Relaxed point defects in InAs (F-43m)

Each is one defect in a periodic cell, named by the atoms that it adds and removes. Nearby atoms may have rearranged, and its site needn't be the most stable one. Unless it was free, the lattice is the bulk crystal's, which may come from another functional.

Zr in place of one In atom (As27In26Zr, charge +1), relaxed in r2SCAN+rVV10:
54
Lattice="9.1237 0 -9.1237 0 9.1237 -9.1237 9.1237 9.1237 0" pbc="T T T"
As 10.589 10.615 -16.789
As 13.67 13.672 -16.717
As 16.694 16.709 -16.692
In 12.173 9.133 -15.198
As 10.647 7.614 -13.679
As 7.609 10.646 -13.672
As 13.685 10.672 -13.686
As 10.658 13.668 -13.705
As 16.717 13.677 -13.67
As 13.685 16.723 -13.685
In 6.089 6.097 -12.155
In 9.126 9.126 -12.153
In 15.197 9.13 -12.175
In 12.157 12.167 -12.15
As 10.682 16.708 -10.672
As 10.644 4.58 -10.646
As 7.604 7.608 -10.641
As 13.682 7.612 -10.645
As 4.577 10.648 -10.64
As 10.643 10.645 -10.641
As 16.766 10.634 -10.596
As 7.614 13.685 -10.637
As 13.697 13.677 -10.65
In 6.072 3.059 -9.091
In 3.078 6.063 -9.095
In 9.123 6.096 -9.124
In 6.092 9.127 -9.12
In 12.156 9.124 -9.124
In 9.125 12.158 -9.12
Zr 9.11 18.146 -9.136
As 7.602 4.58 -7.602
As 4.571 7.614 -7.597
As 10.642 7.605 -7.605
As 7.605 10.644 -7.603
As 13.669 10.645 -7.606
As 10.637 13.686 -7.606
In 6.056 0.043 -6.054
In 3.038 3.056 -6.081
In 9.098 3.053 -6.081
In 6.078 6.09 -6.069
In 12.161 6.096 -6.089
In 9.122 9.123 -6.09
In 6.095 12.168 -6.091
In 0.02 6.063 -6.043
As 4.562 4.559 -4.562
As 7.606 7.609 -4.563
As 10.638 10.645 -4.574
In 3.069 0.043 -3.064
In 9.116 6.055 -3.076
In 0.027 3.057 -3.047
In 6.088 3.057 -3.038
In 3.052 6.09 -3.049
In 3.046 3.056 -0.029
In 6.051 6.059 -0.017

Zr in place of one In atom (As27In26Zr, charge -1, atomic moments summing to 1.2 μB), relaxed in r2SCAN+rVV10:
54
Lattice="9.1237 0 -9.1237 0 9.1237 -9.1237 9.1237 9.1237 0" pbc="T T T"
In 12.152 12.15 -18.237
In 15.19 15.196 -18.217
As 10.629 10.63 -16.739
As 13.668 13.662 -16.723
As 16.711 16.719 -16.732
In 12.171 9.15 -15.203
In 9.137 12.155 -15.214
In 15.214 12.174 -15.204
In 12.167 15.203 -15.205
In 18.22 15.218 -15.205
In 15.204 18.234 -15.21
As 10.646 7.606 -13.69
As 7.593 10.646 -13.688
As 13.689 10.662 -13.681
As 10.646 13.672 -13.698
As 16.729 13.681 -13.677
As 13.683 16.734 -13.685
In 12.167 6.095 -12.164
In 9.12 9.127 -12.173
In 15.209 9.146 -12.161
In 6.093 12.176 -12.157
In 12.163 12.175 -12.16
In 18.234 12.16 -12.158
In 9.158 15.208 -12.167
In 15.204 15.207 -12.166
In 12.163 18.236 -12.161
As 10.652 4.561 -10.654
As 4.564 10.648 -10.651
As 7.606 7.599 -10.642
As 13.688 7.603 -10.643
As 10.639 10.644 -10.64
As 16.743 10.638 -10.629
As 7.604 13.704 -10.642
As 13.696 13.675 -10.643
As 10.647 16.726 -10.642
In 12.175 15.212 -9.151
In 9.124 6.067 -9.122
In 6.077 9.125 -9.125
In 12.173 9.128 -9.118
In 9.126 12.188 -9.12
In 15.215 12.156 -9.137
Zr 9.118 18.204 -9.123
As 7.593 4.56 -7.593
As 4.562 7.603 -7.599
As 10.641 7.6 -7.605
As 7.609 10.644 -7.606
As 13.684 10.653 -7.596
As 10.644 13.709 -7.604
In 3.036 3.06 -6.087
In 6.086 6.095 -6.076
In 9.13 9.129 -6.071
As 4.564 4.564 -4.559
As 7.606 7.605 -4.554
As 10.654 10.653 -4.561

Zr in place of one In atom (As27In26Zr, atomic moments summing to 0.6 μB), relaxed in r2SCAN+rVV10:
54
Lattice="9.1237 0 -9.1237 0 9.1237 -9.1237 9.1237 9.1237 0" pbc="T T T"
In 12.16 12.163 -18.24
As 10.622 10.626 -16.736
As 13.668 13.676 -16.718
As 16.701 16.706 -16.71
In 9.133 6.084 -15.182
In 12.183 9.15 -15.188
As 10.653 7.616 -13.678
As 7.603 10.65 -13.681
As 13.691 10.681 -13.678
As 10.655 13.681 -13.687
As 16.728 13.685 -13.674
As 13.687 16.733 -13.683
In 6.088 6.095 -12.16
In 12.173 6.095 -12.159
In 3.058 9.135 -12.168
In 9.126 9.134 -12.161
In 15.202 9.147 -12.168
In 9.137 15.205 -12.17
In 12.167 12.179 -12.143
As 10.652 4.572 -10.64
As 7.606 7.61 -10.641
As 13.686 7.615 -10.641
As 10.643 10.65 -10.635
As 16.756 10.635 -10.629
As 4.571 10.658 -10.645
As 7.611 13.699 -10.637
As 13.708 13.682 -10.639
As 10.684 16.715 -10.644
In 6.091 3.039 -9.119
In 3.075 6.078 -9.114
In 9.124 6.088 -9.122
In 15.183 6.071 -9.114
In 6.083 9.133 -9.123
In 12.167 9.133 -9.115
In 9.128 12.178 -9.115
Zr 9.119 18.184 -9.121
As 7.602 4.569 -7.599
As 4.575 7.615 -7.588
As 10.642 7.607 -7.602
As 7.608 10.648 -7.603
As 13.681 10.655 -7.594
As 10.646 13.7 -7.599
In 6.074 0.008 -6.072
In 3.04 3.059 -6.075
In 9.117 3.053 -6.074
In 6.091 6.093 -6.07
In 12.165 6.094 -6.08
In 9.128 9.131 -6.077
In 6.094 12.179 -6.088
As 4.565 4.569 -4.557
As 7.609 7.612 -4.552
As 10.648 10.649 -4.56
In 0.018 3.055 -3.039
In 6.094 3.059 -3.036

Zr in place of one In atom (As27In26Zr, charge +1), relaxed in HSE06:
54
Lattice="9.1237 0 -9.1237 0 9.1237 -9.1237 9.1237 9.1237 0" pbc="T T T"
As 10.585 10.608 -16.794
As 13.673 13.673 -16.724
As 16.704 16.72 -16.702
In 12.167 9.131 -15.203
As 10.647 7.615 -13.681
As 7.609 10.647 -13.675
As 13.684 10.661 -13.687
As 10.65 13.671 -13.7
As 16.723 13.677 -13.673
As 13.685 16.726 -13.685
In 6.089 6.093 -12.155
In 9.126 9.127 -12.155
In 15.201 9.129 -12.169
In 12.158 12.166 -12.153
As 10.673 16.719 -10.661
As 10.644 4.578 -10.643
As 7.604 7.608 -10.642
As 13.683 7.612 -10.645
As 4.575 10.647 -10.64
As 10.644 10.645 -10.642
As 16.773 10.628 -10.591
As 7.61 13.685 -10.639
As 13.695 13.677 -10.645
In 6.077 3.054 -9.091
In 3.071 6.067 -9.096
In 9.124 6.095 -9.123
In 6.091 9.127 -9.12
In 12.158 9.125 -9.124
In 9.126 12.16 -9.121
Zr 9.111 18.151 -9.135
As 7.605 4.576 -7.602
As 4.568 7.615 -7.598
As 10.643 7.606 -7.604
As 7.605 10.645 -7.603
As 13.672 10.646 -7.605
As 10.639 13.685 -7.604
In 6.06 0.041 -6.058
In 9.101 3.047 -6.084
In 3.04 3.054 -6.078
In 6.08 6.091 -6.074
In 12.16 6.092 -6.089
In 9.123 9.124 -6.088
In 6.092 12.167 -6.089
In 0.021 6.067 -6.05
As 4.562 4.565 -4.561
As 7.604 7.611 -4.561
As 10.639 10.646 -4.571
In 3.065 0.041 -3.061
In 9.112 6.062 -3.069
In 0.027 3.054 -3.042
In 6.085 3.055 -3.04
In 3.048 6.091 -3.046
In 3.042 3.05 -0.027
In 6.056 6.064 -0.018

Zr in place of one In atom (As27In26Zr, charge -1, atomic moments summing to 1.2 μB), relaxed in HSE06:
54
Lattice="9.1237 0 -9.1237 0 9.1237 -9.1237 9.1237 9.1237 0" pbc="T T T"
In 12.154 12.151 -18.231
In 15.202 15.202 -18.219
As 10.638 10.638 -16.73
As 13.675 13.672 -16.729
As 16.725 16.721 -16.738
In 12.168 9.151 -15.205
In 9.141 12.155 -15.213
In 15.209 12.174 -15.203
In 12.169 15.202 -15.201
In 18.219 15.216 -15.211
In 15.214 18.222 -15.217
As 10.644 7.605 -13.693
As 7.596 10.644 -13.692
As 13.688 10.654 -13.682
As 10.642 13.676 -13.692
As 16.732 13.682 -13.681
As 13.684 16.738 -13.686
In 12.161 6.095 -12.161
In 9.122 9.128 -12.173
In 15.21 9.149 -12.158
In 6.087 12.168 -12.161
In 12.167 12.174 -12.162
In 18.228 12.158 -12.158
In 9.155 15.208 -12.162
In 15.202 15.205 -12.169
In 12.155 18.223 -12.154
As 10.648 4.557 -10.648
As 7.603 7.602 -10.645
As 13.69 7.603 -10.642
As 4.558 10.645 -10.65
As 10.642 10.647 -10.643
As 16.736 10.642 -10.637
As 7.601 13.695 -10.646
As 13.693 13.679 -10.638
As 10.636 16.725 -10.636
In 12.164 15.213 -9.151
In 9.125 6.073 -9.122
In 6.077 9.129 -9.123
In 12.173 9.13 -9.12
In 9.126 12.184 -9.121
In 15.215 12.154 -9.141
Zr 9.12 18.224 -9.122
As 7.599 4.558 -7.598
As 4.558 7.604 -7.602
As 10.645 7.601 -7.602
As 7.606 10.647 -7.602
As 13.688 10.648 -7.597
As 10.648 13.699 -7.6
In 3.039 3.05 -6.083
In 6.09 6.095 -6.082
In 9.129 9.13 -6.07
As 4.563 4.57 -4.56
As 7.606 7.605 -4.552
As 10.651 10.649 -4.555
